Relaxed structures: amorphous SiO2/HfO2 with an oxide layer of 75% Al and 25% Bi

Each slab has the added oxide between SiO2 below and HfO2 above. Learned potentials melted, quenched and relaxed it. DFT then relaxed only its middle, for up to 12 steps.

A slab (Al6Bi2Hf24O108Si24), relaxed in r2SCAN:
164
Lattice="10.5 0 0 0 10.5 0 0 0 29" pbc="T T F"
O 7.487 4.775 5.348
O 4.785 4.361 5.457
O 6.222 2.207 5.62
O 2.153 3.563 5.817
O 9.976 4.324 5.781
O 9.567 6.902 5.813
Si 6.265 3.812 5.906
O 1.538 8.068 6.033
O 0.274 1.742 6.107
Si 8.825 5.439 6.111
O 9.984 9.557 6.202
O 6.051 10.086 6.18
O 8.296 1.01 6.274
Si 3.409 4.463 6.34
Si 0.625 3.317 6.351
O 2.889 5.972 6.362
O 4.306 8.141 6.437
Si 6.728 1.001 6.604
Si 10.488 8.053 6.551
Si 9.77 0.587 6.695
Si 2.859 7.511 6.802
Si 5.507 8.925 7.183
O 6.395 3.799 7.527
O 8.242 5.737 7.597
O 6.797 7.999 7.621
O 0.604 3.731 7.906
O 3.838 4.085 7.874
O 6.477 1.127 8.232
O 0.049 7.833 8.203
O 9.853 0.628 8.302
Si 7.15 6.618 8.414
O 2.609 7.785 8.385
Si 5.287 4.387 8.536
O 4.895 9.647 8.502
O 5.663 5.964 8.602
Si 1.271 8.072 9.255
Si 5.868 0.125 9.377
Si 1.018 3.323 9.42
O 1.371 1.737 9.501
Si 0.321 0.504 9.572
O 1.182 9.642 9.681
O 7.679 7.103 9.867
O 5.109 3.754 9.991
O 2.306 4.086 9.997
O 7.014 9.723 10.08
O 10.244 3.675 10.385
O 5.024 0.914 10.517
O 1.319 7.154 10.592
O 9.861 0.712 10.85
Si 3.724 4.11 10.797
Si 7.555 8.402 10.864
O 3.862 5.63 11.258
O 9.07 8.709 11.391
Al 2.582 6.664 11.746
Si 4.43 1.446 11.917
O 3.679 2.882 11.861
Si 10.19 3.734 12.002
O 6.65 8.093 12.148
Si 10.205 0.845 12.412
O 3.341 0.413 12.519
O 2.876 8.293 12.454
O 0.316 2.347 12.625
O 8.674 3.941 12.616
O 0.523 4.998 12.553
O 0.854 10.166 12.72
Bi 10.192 7.779 12.795
O 5.59 1.582 13.042
Si 2.414 9.731 13.025
O 8.385 6.508 13.327
O 8.952 0.627 13.359
O 2.505 6.019 13.437
Al 6.816 7.44 13.733
Si 8.518 4.961 13.884
Al 1.126 5.204 14.249
O 5.188 7.952 14.281
Si 5.512 1.706 14.646
O 2.434 9.351 14.624
Hf 3.344 7.368 14.699
O 7.189 4.792 14.764
O 9.862 4.786 14.818
O 9.968 8.752 14.777
Al 8.437 0.989 14.962
O 7.058 2.087 15.137
O 4.801 3.067 15.214
O 4.92 0.391 15.344
O 1.712 3.886 15.312
O 7.315 7.698 15.433
O 1.394 6.651 15.542
O 7.578 10.134 15.66
O 9.848 1.622 15.833
O 3.976 5.645 15.815
Al 3.402 3.96 15.866
Al 8.623 8.736 15.87
Hf 5.722 9.105 16.082
Bi 0.878 9.96 16.258
Hf 6.772 3.75 16.439
Hf 10.414 3.43 16.458
O 3.903 8.107 16.544
Si 1.195 6.531 17.159
O 8.552 3.877 17.328
O 10.372 5.63 17.33
O 9.43 9.252 17.343
O 3.302 3.117 17.408
O 5.812 5.005 17.666
O 2.488 0.109 17.816
Hf 4.41 6.494 17.762
O 1.291 8.057 17.782
O 5.475 10.278 17.784
O 5.984 2.446 17.948
O 2.391 5.695 17.909
O 6.102 7.79 17.852
Hf 4.152 1.332 18.134
O 0.774 3.081 18.153
Hf 9.289 5.146 19.042
Hf 2.303 3.93 19.195
O 8.99 7.061 19.153
O 3.893 7.831 19.271
Hf 5.659 9.049 19.336
Hf 9.245 8.962 19.328
Hf 2.365 9.185 19.278
Hf 5.658 3.82 19.408
O 3.923 2.517 19.708
O 4.106 5.099 19.699
O 7.445 4.752 19.846
O 0.504 9.866 19.812
O 7.518 9.854 19.785
O 4.033 10.334 19.848
O 0.607 5.016 19.897
O 2.272 3.707 21.489
O 5.774 3.704 21.488
O 9.269 3.706 21.487
O 2.276 8.957 21.494
O 5.769 8.955 21.487
O 9.271 8.955 21.49
O 2.272 0.985 21.686
O 5.77 0.983 21.686
O 9.271 0.982 21.684
O 2.272 6.235 21.684
O 5.772 6.233 21.682
O 9.272 6.234 21.684
Hf 0.521 5.122 21.971
Hf 4.021 5.121 21.97
Hf 7.521 5.121 21.971
Hf 0.521 10.372 21.974
Hf 4.02 10.37 21.975
Hf 7.519 10.371 21.972
Hf 2.271 2.458 23.074
Hf 5.771 2.458 23.075
Hf 9.27 2.458 23.072
Hf 2.273 7.706 23.076
Hf 5.772 7.707 23.072
Hf 9.272 7.707 23.075
O 0.518 3.754 23.445
O 4.022 3.753 23.446
O 7.521 3.755 23.448
O 0.52 9.003 23.45
O 7.519 9.004 23.447
O 0.52 1.313 23.499
O 4.019 1.311 23.501
O 7.521 1.312 23.497
O 0.522 6.561 23.498
O 4.023 6.56 23.497
O 7.522 6.562 23.496
O 4.025 9.002 23.452

A slab (Al6Bi2Hf24O108Si24), relaxed in r2SCAN:
164
Lattice="10.5 0 0 0 10.5 0 0 0 29" pbc="T T F"
O 8.751 1.072 5.321
O 0.899 1.515 5.438
O 9.747 3.645 5.528
O 7.981 8.925 5.598
O 6.188 0.344 5.799
O 9.071 6.394 5.805
O 3.649 1.097 5.853
Si 9.928 2.061 5.909
Si 7.746 10.481 6.038
O 7.373 4.471 6.177
Si 8.949 4.845 6.31
Si 2.13 1.106 6.436
Si 8.864 7.868 6.48
O 10.311 8.581 6.559
Si 5.07 1.144 6.651
O 5.533 2.681 6.817
O 1.906 10.106 7.013
Si 6.373 3.944 7.328
O 9.815 1.931 7.538
O 8.029 0.079 7.644
O 2.064 2.247 7.57
O 5.334 5.141 7.669
Si 0.784 9.171 7.696
O 9.45 4.824 7.867
O 8.181 7.773 7.965
O 4.922 0.519 8.151
O 1.421 7.861 8.382
Si 9.256 0.728 8.476
O 7.304 3.575 8.621
O 10.433 10.126 8.708
O 3.167 4.187 8.818
Si 4.35 5.271 8.937
Si 2.384 2.801 9.033
O 3.718 6.763 9.017
Si 8.457 4.618 9.16
Si 7.567 7.538 9.418
O 6.024 8.034 9.405
O 7.687 5.947 9.642
Si 2.402 7.495 9.568
Si 4.703 0.931 9.744
O 3.233 1.631 9.789
O 8.77 1.262 9.918
O 1.108 3.108 9.948
O 3.156 8.818 10.077
O 5.17 5.088 10.31
Si 4.778 8.542 10.338
O 9.305 4.163 10.442
O 1.702 6.529 10.642
O 8.45 8.271 10.558
O 5.101 10.096 10.564
O 5.578 1.948 10.674
Si 0.129 3.564 11.138
Si 8.878 1.303 11.549
O 4.733 7.439 11.529
Si 4.938 5.856 11.707
O 10.137 2.259 11.97
Si 1.916 5.873 12.11
Si 8.446 8.825 12.086
O 9.128 10.306 12.078
O 0.857 4.622 12.158
Si 5.936 1.8 12.274
O 7.559 1.906 12.272
O 3.442 5.194 12.263
O 6.889 8.879 12.514
O 5.827 5.394 12.915
O 5.476 0.421 13.078
O 5.092 2.868 13.138
O 1.898 7.026 13.189
O 9.22 7.945 13.164
Si 6.054 9.522 13.742
Al 4.539 4.457 13.76
O 4.802 8.509 14.109
Al 1.611 7.685 14.747
Bi 3.665 1.502 14.8
Al 9.658 8.04 14.812
O 3.369 3.617 14.902
O 4.328 5.759 15.048
O 0.617 9.181 15.02
O 6.949 9.853 15.005
O 0.205 6.649 15.154
Si 4.502 7.407 15.3
O 2.961 7.749 15.814
Bi 0.176 4.632 15.914
O 1.772 1.331 16.045
O 5.266 1.773 16.031
Al 0.467 0.094 16.153
O 5.671 7.503 16.339
O 8.81 8.251 16.266
O 9.243 0.509 16.4
Al 3.54 4.637 16.418
Al 7.808 9.754 16.505
O 1.921 5.279 16.77
O 3.655 3.235 17.639
O 9.961 5.357 17.706
O 7.164 0.465 17.799
O 0.204 2.826 17.829
O 4.079 5.724 17.845
O 0.743 0.071 17.916
O 7.353 3.025 17.869
Hf 5.519 1.866 17.998
O 7.272 8.523 17.984
O 3.806 0.644 18.07
O 7.291 5.915 18.088
O 0.441 7.876 18.052
O 3.88 8.309 18.123
Hf 2.06 1.759 18.202
Hf 8.92 1.812 18.158
Hf 2.286 7.119 18.178
Hf 8.967 7.197 18.197
Hf 5.647 7.206 18.329
O 5.482 3.341 19.506
Hf 0.177 4.383 19.454
Hf 3.784 4.443 19.484
Hf 7.281 4.458 19.459
Hf 3.857 9.75 19.546
O 2.012 3.313 19.608
Hf 0.433 9.479 19.562
Hf 7.267 9.794 19.565
O 9.021 3.306 19.726
O 9.071 8.597 19.69
O 9.027 0.645 19.805
O 2.058 5.848 19.755
O 2.154 8.514 19.809
O 5.623 0.666 19.901
O 5.612 8.611 19.872
O 2.038 0.605 19.968
O 5.505 5.839 19.976
O 9.132 5.886 19.958
O 0.318 4.743 21.608
O 3.81 4.735 21.605
O 7.311 4.737 21.603
O 0.311 9.992 21.603
O 3.812 9.987 21.6
O 7.316 9.986 21.601
O 0.314 2.02 21.794
O 3.813 2.013 21.797
O 7.315 2.013 21.797
O 0.315 7.268 21.797
O 3.813 7.262 21.799
O 7.315 7.263 21.797
Hf 2.061 0.902 22.083
Hf 5.563 0.9 22.084
Hf 9.065 0.9 22.086
Hf 2.063 6.15 22.091
Hf 5.563 6.149 22.088
Hf 9.065 6.151 22.087
Hf 0.314 3.486 23.189
Hf 3.813 3.484 23.188
Hf 7.314 3.484 23.186
Hf 0.315 8.738 23.187
Hf 3.814 8.736 23.185
Hf 7.315 8.735 23.186
O 2.062 2.336 23.612
O 5.564 2.336 23.611
O 9.066 2.337 23.614
O 2.064 4.779 23.567
O 5.562 4.777 23.561
O 9.061 4.778 23.558
O 2.064 7.59 23.615
O 5.564 7.587 23.611
O 9.065 7.587 23.614
O 2.062 10.03 23.555
O 5.563 10.028 23.557
O 9.062 10.029 23.561

A slab (Al6Bi2Hf24O108Si24), relaxed in r2SCAN:
164
Lattice="10.5 0 0 0 10.5 0 0 0 29" pbc="T T F"
O 8.5 3.417 5.007
O 6.526 1.433 5.525
Si 7.221 2.867 5.927
O 3.839 0.305 6.095
O 5.876 3.805 6.139
Si 9.366 3.855 6.396
Si 5.399 0.698 6.492
O 9.153 5.465 6.549
O 0.466 3.497 6.617
O 6.089 9.77 6.759
O 1.533 9.385 6.946
Si 2.679 0.043 7.243
O 3.312 3.668 7.24
O 8.234 2.994 7.279
O 7.688 7.738 7.337
O 1.906 1.447 7.475
Si 1.785 3.06 7.542
Si 4.943 3.433 7.45
O 5.182 1.82 7.682
Si 8.811 6.591 7.67
O 10.291 7.312 7.862
Si 6.584 8.789 7.927
Si 1.046 8.331 8.125
O 5.242 8.067 8.549
O 5.672 4.279 8.63
O 2.461 7.602 8.568
O 3.459 9.999 8.589
O 8.081 5.749 8.867
O 1.367 3.552 9.038
O 7.314 9.8 8.976
Si 3.756 8.474 9.121
O 0.505 9.265 9.339
Si 6.785 5.048 9.58
O 7.65 1.635 9.802
Si 7.731 0.118 10.287
O 9.888 2.788 10.27
Si 0.824 3.433 10.528
O 7.488 4.053 10.616
O 6.07 6.14 10.594
Si 8.367 2.725 10.747
O 3.515 8.383 10.733
Si 10.322 9.12 10.778
O 9.223 10.287 10.859
O 0.584 4.928 11.108
O 9.481 7.724 11.058
O 6.722 10.421 11.536
O 1.808 2.64 11.553
O 1.079 9.105 11.804
Si 2.447 8.225 11.973
Si 6.132 6.244 12.22
O 8.35 2.251 12.254
O 2.046 6.675 12.279
O 5.586 2.136 12.628
Si 0.942 5.522 12.564
Si 9.059 7.341 12.576
O 7.718 6.367 12.726
O 5.374 7.537 12.795
Si 6.289 0.698 12.884
O 5.663 4.846 12.862
Si 1.926 2.799 13.207
O 10.092 6.216 13.206
O 3.133 8.779 13.308
O 3.501 3.437 13.365
Si 5.088 3.452 13.442
O 0.404 1.873 13.551
O 1.27 4.31 13.567
O 8.952 8.575 13.555
O 5.293 10.144 13.599
Al 9.026 1.962 13.789
Si 4.669 8.656 13.788
O 7.358 0.934 14.112
O 2.419 1.581 14.44
O 8.951 3.527 14.693
Hf 8.346 5.594 14.944
O 5.581 3.427 15.018
Si 0.848 1.228 15.126
O 9.627 0.989 15.266
O 4.776 8.314 15.33
O 6.827 6.613 15.536
Bi 9.592 8.856 15.688
Al 6.716 0.508 15.764
O 9.523 6.701 15.922
O 7.423 9.398 16.069
O 1.22 10.461 16.133
O 0.901 2.527 16.207
Bi 3.388 2.457 16.262
Al 6.194 8.064 16.287
O 5.05 0.752 16.424
O 7.48 1.915 16.538
Al 6.518 3.377 16.485
Hf 9.378 2.687 16.573
O 7.911 4.466 16.705
O 5.773 8.647 17.949
O 2.943 1.309 18.005
O 5.679 3.51 18.009
O 10.244 8.94 18.056
O 9.606 1.055 18.24
O 9.763 3.704 18.246
O 2.829 4.031 18.316
O 2.902 9.311 18.275
Hf 1.16 10.424 18.259
O 6.42 6.133 18.381
O 2.881 6.439 18.401
Hf 4.648 10.485 18.393
Hf 8.406 5.351 18.593
O 10.293 6.12 18.559
O 6.572 0.737 18.692
Hf 4.575 5.307 18.739
Al 1.427 5.478 19.046
Al 8.208 0.317 19.131
Hf 6.388 7.843 19.738
O 1.154 1.488 19.755
Hf 6.312 2.511 19.832
Hf 2.843 2.638 19.758
Hf 10.105 7.861 19.766
Hf 2.964 7.98 19.805
O 4.547 1.5 19.919
Hf 9.959 2.579 19.857
O 8.256 6.926 19.871
O 8.007 4.138 20.126
O 4.685 6.771 20.143
O 8.181 9.373 20.104
O 1.131 4.082 20.221
O 4.734 9.324 20.207
O 1.154 9.365 20.184
O 8.196 1.653 20.295
O 4.671 4.037 20.279
O 1.322 6.822 20.287
O 2.914 2.96 21.892
O 6.41 2.964 21.895
O 9.916 2.967 21.891
O 2.916 8.212 21.884
O 6.415 8.215 21.888
O 9.915 8.217 21.892
O 2.917 0.238 22.086
O 6.417 0.243 22.081
O 9.916 0.243 22.078
O 2.915 5.486 22.08
O 6.416 5.49 22.082
O 9.914 5.494 22.089
Hf 1.162 4.375 22.375
Hf 4.665 4.371 22.374
Hf 8.166 4.378 22.376
Hf 1.165 9.626 22.37
Hf 4.667 9.625 22.37
Hf 8.166 9.626 22.37
Hf 2.916 1.709 23.477
Hf 6.416 1.708 23.476
Hf 9.917 1.71 23.473
Hf 2.916 6.959 23.467
Hf 6.416 6.962 23.471
Hf 9.916 6.964 23.477
O 1.162 3.002 23.849
O 8.167 3.002 23.846
O 1.168 8.254 23.843
O 4.665 8.254 23.842
O 8.165 8.256 23.844
O 1.164 0.56 23.899
O 4.668 0.562 23.898
O 8.167 0.561 23.898
O 4.661 3.004 23.853
O 1.168 5.813 23.9
O 4.665 5.813 23.894
O 8.163 5.814 23.905

A slab (Al6Bi2Hf24O108Si24), relaxed in r2SCAN:
164
Lattice="10.5 0 0 0 10.5 0 0 0 29" pbc="T T F"
O 1.021 2.878 5.514
O 8.848 3.365 5.494
O 9.662 0.844 5.645
O 8.934 8.699 5.642
O 3.728 3.622 5.68
O 1.872 5.429 5.701
O 8.555 5.945 5.724
O 5.6 1.878 5.982
Si 10.038 2.383 6.034
O 6.349 4.383 5.976
Si 2.183 3.877 6.11
Si 7.954 4.515 6.24
O 3.03 7.819 6.329
Si 5.149 3.364 6.428
Si 9.135 7.288 6.443
Si 8.817 10.15 6.377
O 4.617 9.996 6.497
O 7.244 10.468 6.493
O 0.26 7.228 6.621
Si 1.817 6.752 6.656
Si 5.798 0.552 6.873
Si 4.233 8.568 7.163
O 5.679 7.827 7.358
O 10.024 2.492 7.662
O 2.139 3.711 7.731
O 8.223 7.359 7.802
O 8.171 4.303 7.856
O 9.385 9.998 7.878
O 4.959 3.397 8.056
O 2.187 6.271 8.168
O 5.723 0.973 8.455
Si 6.803 7.678 8.527
Si 9.48 3.697 8.604
O 0.044 4.913 8.707
O 3.749 8.803 8.677
O 1.15 9.013 8.675
Si 1.66 4.864 8.763
Si 5.363 2.359 9.243
Si 10.202 9.527 9.159
O 6.79 6.122 9.463
O 6.659 8.758 9.666
Si 2.482 8.979 9.66
O 6.433 3.276 9.981
O 10.444 0.368 10.052
O 8.799 3.874 10.088
O 9.372 8.498 10.095
O 2.204 4.522 10.197
Si 7.305 4.637 10.171
O 4.407 1.799 10.435
O 2.816 10.277 10.605
O 2.329 7.792 10.756
Si 4.062 0.509 11.36
O 4.447 5.075 11.412
Bi 6.044 7.816 11.513
Si 2.89 4.636 11.645
Al 10.201 0.686 11.696
O 7.05 5.033 11.734
Si 9.419 8.299 11.707
O 5.286 9.978 11.814
O 0.006 7.127 11.895
Si 1.6 7.25 12.111
O 10.111 2.218 12.361
O 2.669 3.316 12.483
O 2.186 5.823 12.475
O 8.039 7.833 12.453
O 9.836 9.681 12.46
Si 5.638 4.895 12.566
O 3.825 0.962 12.926
O 5.374 3.491 13.249
O 5.588 6.263 13.439
O 1.841 8.189 13.391
Al 3.849 2.669 13.536
Al 5.228 10.265 13.698
Si 9.897 2.585 13.94
O 7.012 9.771 14.005
O 10.043 4.145 14.329
O 8.433 2.067 14.392
O 4.418 8.898 14.363
O 5.656 1.185 14.745
O 0.504 1.639 14.703
Hf 8.277 8.308 14.814
O 10.392 7.114 14.904
Si 1.403 7.811 14.92
Al 7.523 0.731 14.954
O 3.741 2.894 15.288
Al 9.677 5.472 15.339
Bi 4.795 7.212 15.406
O 8.102 6.326 15.47
O 2.443 6.739 15.581
O 9.063 10.011 15.576
O 1.341 9.194 15.713
Si 5.164 2.294 15.871
Hf 0.484 0.39 16.178
O 6.338 3.307 16.249
O 7.064 8.375 16.427
O 7.212 0.965 16.685
O 9.486 4.962 17.093
O 4.476 1.674 17.244
O 1.606 1.686 17.28
O 1.599 4.761 17.304
Al 2.642 6.329 17.41
O 3.78 7.828 17.393
O 9.511 1.267 17.476
Hf 7.895 2.867 17.544
O 4.042 5.036 17.457
O 9.283 8.204 17.511
Hf 7.987 6.513 17.618
Hf 2.844 3.212 17.676
Hf 8.049 9.944 17.686
O 7.143 4.704 18.225
O 0.904 10.071 18.449
O 1.312 6.826 18.587
O 6.268 9.856 18.647
O 6.315 6.946 18.666
Hf 0.186 4.867 18.831
Hf 5.237 1.129 19.027
Hf 0.329 1.516 19.02
O 6.9 2.151 19.003
Hf 5.303 5.042 19.004
Hf 0.095 8.373 19.011
Hf 4.837 8.35 18.966
O 9.413 3.164 19.238
O 1.476 3.203 19.276
O 4.173 3.117 19.365
O 9.263 6.455 19.381
O 9.052 9.981 19.479
O 3.891 10.107 19.521
O 3.971 6.53 19.582
O 5.154 1.323 21.116
O 10.401 1.32 21.097
O 5.152 4.822 21.115
O 10.401 4.815 21.1
O 5.154 8.317 21.115
O 10.402 8.321 21.098
O 2.626 1.319 21.303
O 7.872 1.316 21.3
O 2.627 4.816 21.306
O 7.872 4.818 21.294
O 2.628 8.321 21.305
O 7.873 8.316 21.291
Hf 3.744 3.067 21.601
Hf 8.99 3.068 21.578
Hf 3.744 6.569 21.599
Hf 8.992 6.567 21.578
Hf 3.742 10.07 21.598
Hf 8.99 10.067 21.577
Hf 1.149 1.317 22.686
Hf 6.408 1.315 22.698
Hf 1.153 4.814 22.688
Hf 6.409 4.817 22.695
Hf 1.153 8.318 22.686
Hf 6.41 8.314 22.693
O 2.301 3.065 23.123
O 5.114 3.071 23.075
O 7.557 3.068 23.111
O 10.359 3.067 23.053
O 2.299 6.567 23.115
O 5.113 6.569 23.075
O 7.558 6.567 23.109
O 10.36 6.568 23.053
O 2.298 10.068 23.119
O 5.113 10.07 23.07
O 7.556 10.061 23.111
O 10.357 10.073 23.052

A slab (Al6Bi2Hf24O108Si24), relaxed in r2SCAN:
164
Lattice="10.5 0 0 0 10.5 0 0 0 29" pbc="T T F"
O 0.058 4.29 5.285
O 0.013 8.662 5.277
O 9.067 2.102 5.393
O 8.322 10.027 5.355
O 1.52 6.485 5.527
O 2.605 4.09 5.649
O 8.272 7.332 5.55
O 2.578 8.879 5.616
O 6.614 1.457 5.674
O 8.034 4.657 5.747
Si 9.034 8.709 5.926
Si 8.101 0.973 6.029
Si 9.26 3.594 5.953
Si 1.323 4.971 6.024
Si 1.286 8.006 6.005
O 4.821 10.1 6.04
O 4.25 2.17 6.133
O 4.728 7.453 6.171
Si 5.319 1.043 6.53
O 4.949 4.838 6.472
Si 3.943 8.838 6.466
Si 3.852 3.66 6.562
Si 8.076 6.075 6.554
Si 5.199 6.271 7.177
O 6.773 6.34 7.438
O 9.481 3.463 7.571
O 9.29 6.03 7.635
O 1.049 8.034 7.617
O 9.126 8.83 7.551
O 8.233 0.871 7.652
O 1.112 4.947 7.652
O 3.565 8.89 8.045
O 5.707 0.946 8.12
O 3.523 3.583 8.122
Si 10.117 4.784 8.275
O 4.507 6.543 8.624
Si 10.39 8.672 8.553
Si 7.152 0.854 8.871
O 1.491 1.993 8.899
O 0.244 10.147 9.04
Si 3.967 7.901 9.289
Si 2.624 3.162 9.377
O 10.121 4.639 9.849
O 10.029 7.694 9.768
Si 0.723 0.93 9.854
O 7.419 2.103 9.864
O 7.001 10.119 9.934
O 2.289 4.606 10.085
O 2.73 7.343 10.155
O 5.105 8.42 10.295
O 9.912 1.669 10.462
O 3.512 2.437 10.523
O 1.928 0.369 10.804
Si 2.402 5.963 10.95
Si 5.853 9.665 11.04
Si 8.473 2.103 11.106
O 4.636 0.234 11.257
Si 10.185 7.305 11.316
Si 3.283 1.089 11.39
Si 9.788 4.623 11.449
O 8.39 3.726 11.517
O 0.963 6.346 11.554
O 9.121 6.124 11.727
Bi 6.386 5.074 11.984
O 10.186 8.676 12.13
O 3.355 5.734 12.249
O 8.095 1.312 12.429
O 0.31 3.786 12.354
O 6.474 9.274 12.461
O 0.171 0.842 12.838
O 2.909 1.382 12.936
Si 0.359 9.745 13.154
O 5.849 3.751 13.371
O 7.096 6.276 13.45
O 1.859 9.369 13.467
Hf 1.158 2.487 13.718
Si 2.9 5.4 13.822
Al 8.999 1.039 13.911
O 2.554 3.835 13.993
Al 6.527 9.698 14.161
O 1.603 6.232 14.319
O 9.699 9.829 14.335
O 5.207 0.339 14.477
Hf 3.219 10.409 14.535
O 4.194 5.65 14.738
O 9.842 2.325 14.829
Al 5.268 4.254 14.946
O 7.636 0.482 15.024
O 9.289 4.997 15.129
Hf 7.748 6.366 15.242
O 7.204 8.435 15.245
O 1.824 1.188 15.322
O 3.695 8.683 15.265
Al 6.144 1.303 15.903
O 5.094 2.768 15.879
Hf 0.526 6.006 15.919
O 9.498 7.417 15.902
O 6.455 5.095 16.06
Hf 8.982 9.308 16.17
Hf 9.192 3.48 16.571
O 0.982 4.176 16.655
O 0.33 9.876 16.841
Al 1.012 0.995 16.906
O 7.401 2.566 16.902
Bi 3.905 7.525 16.935
O 5.578 0.047 17.082
O 1.752 7.145 17.055
O 4.122 4.872 17.507
O 10.136 1.947 17.641
O 8.829 5.115 17.722
Hf 5.83 3.817 17.79
O 2.351 1.528 17.89
Hf 2.647 3.603 17.925
O 8.292 10.261 17.883
O 3.13 9.329 17.993
O 6.975 7.908 18.26
Al 6.655 9.679 18.253
Hf 1.159 8.579 18.525
O 4.504 2.559 18.618
O 9.83 7.746 18.655
Hf 4.027 0.52 18.777
Hf 8.319 6.595 19.015
Hf 9.375 0.894 19.213
O 5.946 0.225 19.469
O 1.886 4.125 19.544
O 6.664 4.512 19.473
O 0.544 10.378 19.494
O 1.914 7.526 19.914
O 8.063 1.641 20.525
O 3.221 0.037 20.578
O 0.028 2.105 20.722
O 10.246 5.474 20.927
O 8.006 6.519 21.002
O 4.589 5.733 21.118
O 8.178 9.349 21.058
O 5.494 9.107 21.199
Hf 1.382 0.556 21.399
Hf 1.097 3.902 21.364
Hf 6.081 4.214 21.385
Hf 6.523 0.453 21.467
O 5.386 2.292 21.54
Hf 0.989 7.163 21.621
O 0.531 9.132 21.735
O 2.41 2.452 21.891
Hf 6.66 7.636 22.147
Hf 9.08 2.138 22.309
O 7.714 3.633 22.431
O 2.025 5.358 22.37
Hf 8.869 5.445 22.527
Hf 3.869 9.272 22.602
O 6.591 5.708 22.833
O 2.572 7.686 22.828
Hf 9.253 9.416 22.768
O 10.401 0.688 22.92
Hf 3.879 5.946 22.933
O 7.903 0.594 22.975
Hf 3.996 2.043 22.972
O 10.177 3.826 22.952
O 9.952 7.105 23.013
O 2.674 0.335 23.132
O 5.187 0.353 23.093
O 4.326 3.993 23.447
O 4.957 7.659 23.366
O 7.72 8.394 23.54

A slab (Al6Bi2Hf24O108Si24), relaxed in r2SCAN:
164
Lattice="10.5 0 0 0 10.5 0 0 0 29" pbc="T T F"
O 4.976 3.59 5.426
O 7.311 4.863 5.477
O 5.118 6.359 5.486
O 6.064 8.851 5.538
O 5.819 0.955 5.627
O 8.697 2.614 5.732
O 8.28 0.032 5.758
O 0.345 1.408 5.804
O 3.318 1.573 5.904
Si 5.746 4.946 5.942
O 3.46 8.271 6.141
Si 4.845 2.131 6.178
O 9.864 5.05 6.235
Si 5.002 7.804 6.215
Si 6.719 10.214 6.163
Si 9.296 1.217 6.308
Si 8.514 4.124 6.289
Si 1.825 1.175 6.482
O 1.703 10.051 6.487
O 1.164 7.209 6.693
Si 2.095 8.552 6.968
Si 0.31 5.913 7.267
O 5.679 4.941 7.575
O 5.481 2.404 7.688
O 1.847 2.175 7.77
O 7.958 3.794 7.786
O 5.318 7.782 7.816
O 6.62 9.999 7.8
O 9.252 0.925 7.937
O 1.253 4.799 7.999
Si 6.4 3.652 8.259
O 9.771 6.56 8.292
O 2.117 8.838 8.566
Si 1.799 3.466 8.748
Si 5.643 9.071 8.749
O 8.858 8.914 8.966
O 4.357 10.012 9.067
Si 8.863 0.013 9.226
Si 9.529 7.525 9.538
Si 2.916 9.674 9.741
O 0.703 2.817 9.836
O 3.007 3.836 9.761
O 6.315 3.947 9.842
O 7.52 0.285 10.14
O 2.168 0.576 10.129
O 6.162 8.413 10.102
O 10.1 0.324 10.204
O 8.333 6.74 10.281
Si 0.803 1.347 10.522
O 0.3 7.635 10.533
Si 7.142 7.503 11.01
O 2.381 6 11.113
O 3.191 8.834 11.052
Si 2.991 4.486 11.287
Si 6.099 4.653 11.298
O 6.25 6.28 11.565
O 4.554 4.457 11.724
Si 1.061 6.802 11.734
Si 7.254 10.23 11.673
O 7.813 8.703 11.907
O 0.535 1.565 12.122
O 7.186 3.931 12.229
O 0.033 5.713 12.332
O 5.823 10.402 12.338
O 8.255 0.902 12.426
O 2.208 3.801 12.527
O 1.629 7.749 12.919
Bi 3.689 8.003 12.871
Si 9.823 1.154 13.082
Al 7.51 2.5 13.053
O 9.218 2.634 13.663
Hf 10.197 4.481 13.812
O 6.144 1.939 13.918
O 10.14 0.008 14.09
Al 5.687 0.032 14.171
Al 2.661 3.916 14.248
O 4.078 9.683 14.431
O 3.217 5.557 14.545
O 7.033 9.512 14.621
O 3.72 2.665 14.753
O 8.963 5.448 14.853
O 1.071 4.001 15.096
Si 5.226 2.482 15.233
Bi 8.676 10.112 15.693
O 5.878 3.817 15.835
O 5.446 0.96 15.904
Si 2.862 6.377 15.884
O 1.502 7.253 15.852
O 4.055 7.48 16.075
O 9.485 8.174 16.142
Al 3.715 9.203 16.109
Al 8.974 6.502 16.19
O 2.309 9.525 17.141
O 2.615 5.387 17.202
O 7.599 6.446 17.291
O 10.148 5.933 17.478
Hf 0.744 8.157 17.469
O 4.787 9.482 17.577
O 7.316 9.537 17.631
O 1.871 2.363 17.708
O 7.218 2.398 17.657
O 9.995 2.489 17.715
O 4.679 2.472 17.803
Hf 0.846 4.134 17.843
Hf 5.957 4.095 17.84
O 10.318 10.006 17.781
O 5.128 5.979 17.922
Hf 6.007 0.781 18.002
Hf 6.113 7.769 18.038
Al 0.667 1.064 18.303
O 2.224 7.652 18.913
O 7.518 4.423 19.142
Hf 3.467 5.939 19.116
Hf 8.747 6.082 19.124
Hf 3.302 9.472 19.112
Hf 3.27 2.453 19.196
Hf 8.591 2.563 19.152
Hf 8.715 9.606 19.19
O 2.12 0.601 19.356
O 2.17 4.291 19.371
O 10.009 7.85 19.4
O 7.477 0.753 19.471
O 7.464 7.763 19.491
O 4.689 0.677 19.594
O 4.698 4.196 19.624
O 10.028 4.334 19.556
O 4.71 7.83 19.61
O 9.979 0.905 19.701
O 3.576 2.533 21.276
O 8.827 2.529 21.276
O 3.578 6.026 21.271
O 8.826 6.03 21.271
O 3.576 9.542 21.268
O 8.824 9.541 21.267
O 0.851 2.531 21.475
O 6.102 2.527 21.465
O 0.848 6.028 21.468
O 6.1 6.024 21.472
O 0.849 9.532 21.465
O 6.098 9.527 21.468
Hf 4.983 0.778 21.757
Hf 10.233 0.781 21.76
Hf 4.983 4.274 21.762
Hf 10.235 4.277 21.763
Hf 4.989 7.776 21.758
Hf 10.236 7.781 21.755
Hf 2.32 2.529 22.862
Hf 7.566 2.525 22.858
Hf 2.321 6.028 22.854
Hf 7.571 6.024 22.857
Hf 2.32 9.532 22.852
Hf 7.571 9.529 22.854
O 3.609 0.781 23.231
O 8.858 0.777 23.232
O 3.611 4.279 23.235
O 8.858 4.28 23.231
O 3.613 7.781 23.224
O 8.863 7.782 23.224
O 1.167 0.778 23.286
O 6.416 0.778 23.283
O 1.17 4.282 23.289
O 6.419 4.273 23.287
O 1.174 7.78 23.277
O 6.424 7.776 23.283
